Relaxed point defects in CdSnCu2Se2Te2 (C2)

Each is one defect in a periodic cell, named by the atoms that it adds and removes. Nearby atoms may have rearranged, and its site needn't be the most stable one. Unless it was free, the lattice is the bulk crystal's, which may come from another functional.

One Se vacancy (Cd8Cu16Se15Sn8Te16), relaxed in r2SCAN+rVV10:
63
Lattice="0 12.0428 0 -10.5996 -6.0214 -5.3299 -5.5211 6.0214 10.684" pbc="T T T"
Cd -10.615 -0.024 -5.185
Te -9.807 4.517 -3.294
Te -9.985 -1.74 -3.044
Sn -12.102 -3.542 -2.238
Te -7.544 1.455 -2.128
Te -7.466 7.531 -2.143
Cu -8.839 5.63 -1.273
Cu -9.468 -0.005 -1.239
Cu -2.697 3.068 -1.16
Cu -2.72 9.081 -1.204
Se -11.205 1.533 -0.598
Se -4.502 4.552 -0.602
Se -4.523 10.576 -0.626
Cd -13.16 6.436 -0.261
Cd -6.637 3.075 -0.016
Cd -6.664 9.147 0.023
Se -8.812 -1.425 0.616
Se -2.141 7.565 0.589
Se -2.187 1.595 0.675
Se -8.827 4.443 0.701
Cu -3.942 0.039 1.172
Cu -10.738 3.028 1.223
Cu -3.908 6.052 1.185
Cu -10.444 9.387 1.732
Te -12.558 4.659 1.963
Te -5.808 7.522 2.136
Te -12.62 10.555 2.149
Te -5.831 1.501 2.166
Sn -8.004 5.92 2.689
Sn -1.388 8.923 2.667
Sn -8.053 11.985 2.703
Te -10.294 1.508 3.237
Te -3.531 4.46 3.166
Te -3.57 10.55 3.201
Te -10.271 7.441 3.254
Cu -12.234 5.989 4.134
Cu -5.474 9.097 4.147
Cu -5.465 3.104 4.158
Cu -12.191 12.091 4.171
Se -13.957 1.602 4.688
Se -7.288 4.559 4.769
Se -13.993 7.491 4.789
Se -7.273 10.587 4.751
Cd -2.8 6.119 5.264
Cd -9.434 9.152 5.349
Cd -9.476 3.157 5.358
Se -4.938 7.569 5.933
Se -11.625 10.555 5.943
Se -4.882 13.592 5.917
Se -11.688 4.516 5.954
Cu -13.405 9.042 6.54
Cu -6.67 12.1 6.544
Cu -13.53 3.071 6.552
Cu -6.731 6.08 6.558
Te -8.632 7.53 7.506
Te -8.601 13.547 7.462
Sn -4.112 9 7.93
Sn -10.845 5.911 7.988
Sn -10.791 11.918 7.999
Sn -4.168 14.89 8.05
Te -6.333 4.514 8.558
Te -6.326 10.54 8.558
Cd -5.575 6.265 10.641
